Relaxed point defects in MgGeO3 (R-3)

Each is one defect in a periodic cell, named by the atoms that it adds and removes. Nearby atoms may have rearranged, and its site needn't be the most stable one. Unless it was free, the lattice is the bulk crystal's, which may come from another functional.

One O vacancy (Ge16Mg16O47, charge -2), loosely relaxed in r2SCAN:
79
Lattice="-4.9427 -8.561 0 -9.8854 0 0 -4.9427 -2.8537 -9.1662" pbc="T T T"
Ge -14.838 -8.557 -8.998
Ge -9.883 -8.547 -9.005
Ge -12.356 -4.269 -8.969
Ge -7.422 -4.271 -8.971
O -13.833 -9.864 -8.109
O -8.923 -9.881 -8.116
O -16.496 -8.704 -8.138
O -11.515 -8.716 -8.109
O -14.18 -7.059 -8.108
O -9.233 -7.044 -8.078
O -6.455 -5.604 -8.084
O -13.995 -4.461 -8.089
O -9.077 -4.429 -8.056
O -11.676 -2.772 -8.07
O -6.714 -2.752 -8.143
O -11.393 -5.6 -8.05
Mg -12.396 -7.147 -7.162
Mg -7.431 -7.123 -7.189
Mg -4.946 -2.85 -7.186
Mg -9.807 -2.747 -7.094
Mg -12.3 -9.964 -6.55
Mg -17.339 -9.943 -6.548
Mg -14.873 -5.723 -6.526
Mg -9.912 -5.674 -6.486
O -15.544 -9.916 -5.823
O -8.154 -2.973 -5.808
O -8.279 -8.353 -5.655
O -13.178 -5.998 -5.652
O -5.744 -4.118 -5.652
O -13.42 -2.831 -5.698
O -10.56 -10.03 -5.646
O -13.174 -8.46 -5.622
O -15.829 -7.227 -5.649
O -10.864 -7.214 -5.633
O -8.101 -5.778 -5.634
Ge -12.273 -4.309 -5.025
Ge -14.84 -8.617 -4.787
Ge -7.397 -4.245 -4.77
Ge -9.9 -8.557 -4.746
Ge -12.391 -7.142 -4.375
Ge -7.405 -7.126 -4.398
Ge -9.975 -3.002 -4.389
Ge -4.899 -2.868 -4.403
O -11.39 -8.489 -3.498
O -6.465 -8.471 -3.512
O -14.016 -7.37 -3.483
O -9.044 -7.318 -3.497
O -6.699 -5.644 -3.526
O -3.979 -4.205 -3.546
O -6.536 -3.026 -3.503
O -9.262 -1.372 -3.532
O -4.285 -1.334 -3.492
O -11.688 -5.742 -3.426
O -8.778 -4.238 -3.417
O -11.569 -3.006 -3.375
Mg -4.909 -5.718 -2.679
Mg -7.455 -1.457 -2.676
Mg -9.876 -5.708 -2.637
Mg -2.48 -1.424 -2.626
Mg -12.37 -4.282 -2.077
Mg -14.837 -8.574 -1.986
Mg -9.904 -8.577 -1.963
Mg -7.385 -4.292 -1.961
O -13.024 -8.639 -1.055
O -8.094 -8.643 -1.062
O -5.782 -6.944 -1.087
O -13.337 -5.795 -1.08
O -8.381 -5.806 -1.071
O -10.556 -4.364 -1.073
O -8.242 -2.674 -1.051
O -10.707 -6.981 -1.044
O -5.604 -4.343 -1.05
O -3.318 -2.672 -1.027
O -10.858 -1.51 -1.04
O -5.924 -1.528 -1.043
Ge -12.359 -7.122 -0.182
Ge -7.41 -7.128 -0.19
Ge -9.893 -2.856 -0.183
Ge -4.946 -2.841 -0.142

One O vacancy (Ge16Mg16O47, charge -1, atomic moments summing to 0.8 μB), loosely relaxed in r2SCAN:
79
Lattice="-4.9427 -8.561 0 -9.8854 0 0 -4.9427 -2.8537 -9.1662" pbc="T T T"
Ge -9.883 -8.554 -9.003
Ge -14.835 -8.549 -9
Ge -12.36 -4.276 -8.975
Ge -7.422 -4.273 -8.972
O -13.839 -9.856 -8.101
O -8.917 -9.884 -8.109
O -16.475 -8.729 -8.11
O -11.515 -8.726 -8.104
O -14.179 -7.052 -8.105
O -9.225 -7.05 -8.091
O -11.389 -5.604 -8.065
O -6.454 -5.604 -8.087
O -13.996 -4.458 -8.092
O -9.075 -4.441 -8.062
O -11.68 -2.779 -8.074
O -6.745 -2.76 -8.105
Mg -12.387 -7.147 -7.182
Mg -7.42 -7.132 -7.203
Mg -9.839 -2.766 -7.19
Mg -4.944 -2.848 -7.194
Mg -17.327 -9.966 -6.537
Mg -12.331 -9.988 -6.53
Mg -14.85 -5.712 -6.525
Mg -9.894 -5.725 -6.531
O -15.521 -10.02 -5.723
O -8.27 -8.37 -5.653
O -15.82 -7.239 -5.657
O -13.107 -5.916 -5.656
O -5.779 -4.11 -5.662
O -8.318 -2.975 -5.72
O -13.385 -2.891 -5.686
O -10.559 -10.055 -5.647
O -13.189 -8.433 -5.637
O -10.862 -7.23 -5.643
O -8.1 -5.786 -5.642
Ge -12.2 -4.29 -4.97
Ge -14.835 -8.586 -4.775
Ge -9.9 -8.57 -4.751
Ge -7.409 -4.266 -4.762
Ge -12.377 -7.129 -4.388
Ge -7.416 -7.136 -4.402
Ge -9.939 -2.903 -4.369
Ge -4.899 -2.884 -4.403
O -11.392 -8.474 -3.505
O -6.453 -8.469 -3.516
O -14.008 -7.348 -3.497
O -9.047 -7.322 -3.501
O -11.68 -5.688 -3.474
O -6.726 -5.642 -3.526
O -8.84 -4.214 -3.46
O -3.961 -4.204 -3.543
O -6.556 -3.034 -3.513
O -9.237 -1.361 -3.523
O -4.289 -1.343 -3.501
O -11.553 -2.994 -3.41
Mg -4.921 -5.704 -2.668
Mg -7.425 -1.444 -2.652
Mg -9.881 -5.713 -2.633
Mg -2.487 -1.413 -2.618
Mg -12.37 -4.272 -2.054
Mg -14.831 -8.564 -1.968
Mg -9.899 -8.568 -1.959
Mg -7.403 -4.286 -1.96
O -13.019 -8.639 -1.058
O -8.093 -8.638 -1.055
O -10.714 -6.969 -1.052
O -5.782 -6.951 -1.078
O -13.331 -5.797 -1.077
O -8.385 -5.804 -1.073
O -10.56 -4.359 -1.071
O -5.607 -4.351 -1.061
O -8.249 -2.673 -1.058
O -5.923 -1.528 -1.053
O -3.316 -2.667 -1.04
O -10.861 -1.506 -1.044
Ge -12.359 -7.125 -0.179
Ge -7.412 -7.124 -0.179
Ge -9.896 -2.851 -0.178
Ge -4.947 -2.848 -0.161

One O vacancy (Ge38Mg38O113, charge +2), loosely relaxed in r2SCAN:
189
Lattice="7.4141 9.9879 4.5831 12.3568 -1.4268 -4.5831 -4.9427 11.4147 -4.5831" pbc="T T T"
O 8.239 8.37 -8.101
O 5.59 10.078 -8.124
O 8.324 11.491 -8.139
Mg 7.407 9.962 -7.195
Mg 7.413 7.124 -6.528
Mg 9.889 11.406 -6.517
Mg 4.93 11.377 -6.425
O 9.05 4.442 -5.652
O 6.44 5.603 -5.656
O 11.373 5.595 -5.674
O 4.279 7.045 -5.654
O 9.22 7.042 -5.656
O 6.565 8.74 -5.662
O 11.514 8.735 -5.659
O 8.903 9.879 -5.66
O 6.757 11.331 -5.666
O 11.694 11.332 -5.658
O 4.097 13.011 -5.665
O 9.05 13.016 -5.661
O 6.435 14.136 -5.692
O 11.389 14.167 -5.65
O 1.627 8.727 -5.646
O 3.951 9.862 -5.646
O 1.789 11.323 -5.637
O 9.228 15.616 -5.649
Ge 7.412 4.289 -4.764
Ge 12.35 4.319 -4.769
Ge 4.936 8.545 -4.752
Ge -0.008 8.555 -4.76
Ge 9.881 8.552 -4.765
Ge 2.453 12.833 -4.757
Ge 7.418 12.835 -4.762
Ge 12.358 12.834 -4.76
Ge 9.88 17.122 -4.759
Ge 4.943 5.702 -4.408
Ge 9.875 5.701 -4.411
Ge -2.481 9.959 -4.406
Ge 2.459 9.977 -4.386
Ge 7.411 9.977 -4.404
Ge 12.35 9.978 -4.411
Ge 4.936 14.254 -4.415
Ge 9.887 14.269 -4.399
Ge 12.361 18.508 -4.412
Ge 12.455 1.545 -4.301
O 10.756 1.175 -3.666
O 8.07 2.92 -3.518
O 13.068 2.989 -3.467
O 5.915 4.369 -3.521
O 10.864 4.352 -3.537
O 3.312 5.521 -3.519
O 8.249 5.512 -3.514
O 13.184 5.537 -3.526
O 0.656 7.213 -3.518
O 5.604 7.206 -3.514
O 10.545 7.197 -3.523
O -1.508 8.646 -3.516
O 8.382 8.649 -3.52
O 3.439 8.653 -3.504
O 13.327 8.657 -3.515
O 0.821 9.802 -3.51
O 5.774 9.806 -3.519
O 10.715 9.796 -3.519
O -1.84 11.485 -3.516
O 3.128 11.488 -3.51
O 8.073 11.486 -3.519
O 13.009 11.483 -3.513
O 0.948 12.936 -3.516
O 5.912 12.929 -3.527
O 10.854 12.938 -3.516
O -1.695 14.083 -3.543
O 3.3 14.074 -3.522
O 8.245 14.086 -3.524
O 13.195 14.076 -3.512
O 5.609 15.753 -3.53
O 10.555 15.78 -3.518
O 15.488 15.759 -3.513
O 8.393 17.223 -3.515
O 13.331 17.212 -3.514
O 10.726 18.387 -3.526
O 8.296 0.127 -3.415
Mg 9.872 2.845 -2.637
Mg 4.917 2.867 -2.628
Mg 14.876 2.868 -2.589
Mg -2.477 7.117 -2.638
Mg 2.466 7.123 -2.638
Mg 7.411 7.121 -2.642
Mg 12.347 7.135 -2.637
Mg -0.011 11.407 -2.631
Mg 4.939 11.406 -2.625
Mg 9.883 11.406 -2.641
Mg 14.813 11.401 -2.646
Mg 2.461 15.677 -2.636
Mg 7.414 15.692 -2.641
Mg 12.358 15.681 -2.628
Mg 9.833 19.937 -2.586
Mg 2.463 4.274 -1.96
Mg 4.933 8.546 -1.955
Mg 9.878 8.547 -1.961
Mg -0.002 8.561 -1.958
Mg 14.803 8.555 -1.976
Mg 7.41 12.835 -1.964
Mg 12.347 12.833 -1.961
Mg 0.011 17.119 -1.95
Mg 4.932 17.098 -1.962
Mg 4.93 0.002 -1.947
Mg 7.404 4.266 -1.949
Mg 12.359 4.288 -1.932
Mg 2.473 12.831 -1.946
Mg 17.295 12.823 -1.943
Mg 9.887 17.11 -1.95
O 4.069 1.603 -1.081
O 1.36 2.655 -1.105
O 6.417 2.739 -1.073
O 4.252 4.189 -1.065
O 9.223 4.182 -1.084
O 1.623 5.86 -1.065
O 6.563 5.869 -1.078
O 11.519 5.88 -1.079
O 16.465 5.899 -1.079
O 3.959 7.019 -1.07
O 8.907 7.009 -1.087
O 13.855 7.033 -1.073
O 1.806 8.469 -1.07
O 6.74 8.469 -1.069
O 11.686 8.471 -1.075
O 16.647 8.508 -1.077
O 4.117 10.153 -1.05
O 9.048 10.165 -1.079
O 1.497 11.306 -1.071
O 6.44 11.308 -1.052
O 11.378 11.309 -1.068
O 9.208 12.758 -1.057
O 14.165 12.76 -1.079
O 1.638 14.437 -1.067
O 6.579 14.427 -1.052
O 11.524 14.436 -1.073
O 3.969 15.58 -1.062
O 8.908 15.59 -1.086
O 1.809 17.034 -1.07
O 6.739 17.037 -1.074
O 4.098 18.719 -1.081
O 6.43 19.873 -1.067
O -0.652 4.126 -1.049
O 13.992 10.163 -1.044
O 16.327 11.281 -1.043
O 4.29 12.751 -1.043
Ge 2.46 1.382 -0.184
Ge 4.932 5.696 -0.177
Ge 9.883 5.688 -0.188
Ge 2.466 9.981 -0.183
Ge 7.418 9.971 -0.211
Ge 12.333 9.97 -0.176
Ge 4.942 14.262 -0.167
Ge 9.891 14.274 -0.193
Ge 2.476 18.524 -0.171
Ge 17.055 9.939 -0.028
Ge 4.92 2.844 0.176
Ge 2.472 7.134 0.177
Ge 7.416 7.099 0.155
Ge 12.355 7.123 0.169
Ge 4.943 11.397 0.192
Ge 9.884 11.408 0.17
Ge 14.74 11.453 0.188
Ge 2.471 15.677 0.178
Ge 7.411 15.71 0.159
O 8.12 8.601 1.024
O 5.584 4.346 1.07
O 3.445 5.814 1.077
O 8.385 5.781 1.057
O 5.788 6.944 1.066
O 10.726 6.923 1.061
O 3.13 8.638 1.071
O 12.999 8.635 1.072
O 5.942 10.086 1.121
O 10.842 10.077 1.066
O 3.307 11.224 1.08
O 8.239 11.208 1.083
O 13.143 11.244 1.077
O 5.62 12.875 1.127
O 10.516 12.916 1.084
O 3.454 14.35 1.081
O 8.413 14.417 1.063
O 5.79 15.488 1.084
Mg 7.483 12.91 1.794
Mg 4.932 8.538 1.926
Mg 9.934 8.516 1.934
Mg 7.511 9.782 2.496
O 6.443 8.467 3.519
O 9.198 9.886 3.506

One O vacancy (Ge38Mg38O113, charge +1, atomic moments summing to 0.6 μB), loosely relaxed in r2SCAN:
189
Lattice="7.4141 9.9879 4.5831 12.3568 -1.4268 -4.5831 -4.9427 11.4147 -4.5831" pbc="T T T"
O 8.247 8.369 -8.093
O 5.613 10.053 -8.097
O 8.342 11.494 -8.116
Mg 7.407 9.961 -7.194
Mg 7.41 7.123 -6.527
Mg 4.942 11.401 -6.516
Mg 9.883 11.407 -6.521
O 11.378 5.598 -5.665
O 9.22 7.048 -5.651
O 1.631 8.739 -5.653
O 11.515 8.736 -5.653
O 1.807 11.333 -5.655
O 6.75 11.33 -5.65
O 11.691 11.332 -5.653
O 4.102 13.015 -5.655
O 9.046 13.016 -5.653
O 6.439 14.161 -5.657
O 9.048 4.454 -5.647
O 6.439 5.601 -5.649
O 4.279 7.049 -5.65
O 6.576 8.733 -5.648
O 3.966 9.88 -5.649
O 8.907 9.882 -5.65
O 11.384 14.163 -5.649
O 9.224 15.612 -5.645
Ge 7.409 4.277 -4.757
Ge 12.352 4.305 -4.761
Ge -0.002 8.562 -4.76
Ge 4.939 8.554 -4.755
Ge 9.882 8.555 -4.757
Ge 2.462 12.838 -4.759
Ge 7.412 12.836 -4.756
Ge 12.356 12.835 -4.756
Ge 9.884 17.117 -4.754
Ge 4.944 5.706 -4.403
Ge 9.879 5.705 -4.406
Ge -2.479 9.968 -4.404
Ge 2.466 9.984 -4.404
Ge 7.41 9.982 -4.399
Ge 12.351 9.98 -4.406
Ge 4.939 14.26 -4.405
Ge 9.884 14.264 -4.396
Ge 12.353 18.531 -4.402
Ge 12.403 1.51 -4.302
O 8.404 0.101 -3.517
O 10.757 1.249 -3.52
O 8.073 2.925 -3.512
O 13.059 2.976 -3.483
O 5.912 4.374 -3.511
O 10.863 4.366 -3.523
O 3.311 5.524 -3.512
O 8.25 5.519 -3.51
O 13.185 5.536 -3.518
O 0.661 7.218 -3.515
O 5.603 7.21 -3.509
O 10.545 7.205 -3.513
O -1.502 8.653 -3.512
O 3.44 8.659 -3.512
O 8.385 8.656 -3.51
O 13.326 8.656 -3.513
O 0.828 9.809 -3.515
O 5.774 9.806 -3.51
O 10.717 9.802 -3.512
O -1.832 11.488 -3.514
O 3.127 11.492 -3.511
O 8.073 11.489 -3.509
O 13.013 11.486 -3.513
O 0.956 12.936 -3.514
O 5.912 12.935 -3.511
O 10.855 12.935 -3.51
O -1.676 14.085 -3.532
O 3.301 14.08 -3.514
O 8.246 14.083 -3.511
O 13.194 14.08 -3.511
O 5.603 15.765 -3.515
O 10.547 15.77 -3.508
O 15.489 15.763 -3.51
O 8.386 17.218 -3.513
O 13.329 17.212 -3.513
O 10.72 18.367 -3.51
Mg 4.935 2.852 -2.634
Mg 9.872 2.86 -2.62
Mg 14.859 2.863 -2.599
Mg -2.475 7.126 -2.632
Mg 2.469 7.129 -2.635
Mg 7.411 7.127 -2.634
Mg 12.35 7.135 -2.629
Mg -0.009 11.41 -2.63
Mg 4.937 11.408 -2.627
Mg 9.883 11.41 -2.629
Mg 14.819 11.408 -2.632
Mg 2.464 15.685 -2.632
Mg 7.412 15.691 -2.635
Mg 12.355 15.686 -2.628
Mg 9.882 19.973 -2.629
Mg -0.001 8.562 -1.955
Mg 4.935 8.552 -1.951
Mg 14.81 8.554 -1.956
Mg 7.41 12.837 -1.953
Mg 12.354 12.835 -1.951
Mg 4.936 17.11 -1.954
Mg 4.941 -0.002 -1.949
Mg 2.465 4.268 -1.948
Mg 7.406 4.273 -1.948
Mg 12.358 4.289 -1.934
Mg 9.88 8.554 -1.949
Mg 2.47 12.835 -1.947
Mg 17.29 12.838 -1.946
Mg 0.006 17.116 -1.947
Mg 9.885 17.12 -1.949
O 4.077 1.601 -1.076
O 1.385 2.683 -1.085
O 6.424 2.747 -1.07
O 4.262 4.191 -1.063
O 9.219 4.193 -1.07
O 1.625 5.867 -1.067
O 6.568 5.878 -1.069
O 11.515 5.884 -1.07
O 16.465 5.874 -1.064
O 3.959 7.023 -1.068
O 8.905 7.024 -1.071
O 13.851 7.025 -1.068
O 1.806 8.475 -1.071
O 6.741 8.477 -1.064
O 11.689 8.478 -1.066
O 16.615 8.451 -1.071
O 4.111 10.159 -1.056
O 9.044 10.167 -1.062
O 13.988 10.162 -1.062
O 1.496 11.309 -1.068
O 6.438 11.311 -1.052
O 11.378 11.314 -1.061
O 16.315 11.321 -1.074
O 9.212 12.759 -1.051
O 14.161 12.758 -1.066
O 1.635 14.44 -1.066
O 6.579 14.437 -1.054
O 11.523 14.439 -1.067
O 3.97 15.586 -1.066
O 8.91 15.594 -1.075
O 1.809 17.033 -1.068
O 6.745 17.042 -1.07
O 4.101 18.72 -1.071
O 6.432 19.877 -1.066
O -0.665 4.142 -1.046
O 4.285 12.755 -1.05
Ge 2.457 1.397 -0.178
Ge 4.935 5.701 -0.174
Ge 9.881 5.699 -0.177
Ge 2.466 9.982 -0.176
Ge 7.41 9.978 -0.186
Ge 12.351 9.982 -0.173
Ge 17.272 9.969 -0.178
Ge 4.941 14.266 -0.167
Ge 9.891 14.274 -0.181
Ge 2.47 18.533 -0.169
Ge 4.927 2.844 0.176
Ge 2.468 7.134 0.177
Ge 7.41 7.118 0.171
Ge 12.355 7.128 0.177
Ge 4.938 11.404 0.192
Ge 9.884 11.408 0.183
Ge 14.816 11.415 0.179
Ge 2.472 15.684 0.179
Ge 7.412 15.71 0.168
O 5.59 4.348 1.071
O 3.442 5.81 1.073
O 8.382 5.796 1.068
O 5.778 6.95 1.071
O 10.722 6.94 1.07
O 3.127 8.635 1.07
O 8.096 8.622 1.054
O 13.014 8.637 1.073
O 5.927 10.089 1.11
O 10.853 10.082 1.075
O 3.303 11.228 1.078
O 8.236 11.226 1.089
O 13.189 11.231 1.075
O 5.616 12.895 1.105
O 10.528 12.917 1.085
O 3.449 14.359 1.077
O 8.404 14.403 1.069
O 5.787 15.501 1.082
Mg 9.909 8.538 1.947
Mg 7.458 12.906 1.857
Mg 4.923 8.546 1.954
Mg 7.458 9.864 2.553
O 6.441 8.457 3.519
O 9.196 9.895 3.514
